Relaxed crystal structures

Zr3Ta2C5 (C2/m), relaxed in r2SCAN:
{"group": "C2/m", "cell": {"a": 10.817, "b": 3.249, "c": 7.975, "beta": 119.64}, "sites": [["Zr", "2a", 0, 0, 0], ["Zr", "4i", 0.4004, 0, 0.6023], ["Ta", "4i", 0.1988, 0, 0.7997], ["C", "2c", 0, 0, 0.5], ["C", "4i", 0.2053, 0, 0.2954], ["C", "4i", 0.3916, 0, 0.0964]]}

ScTa4C4 (C2/m), relaxed in r2SCAN:
{"group": "C2/m", "cell": {"a": 10.548, "b": 3.142, "c": 7.737, "beta": 120.2}, "sites": [["Sc", "2a", 0, 0, 0], ["Ta", "4i", 0.3994, 0, 0.6101], ["Ta", "4i", 0.2089, 0, 0.8046], ["C", "4i", 0.2004, 0, 0.3059], ["C", "4i", 0.3954, 0, 0.1026]]}
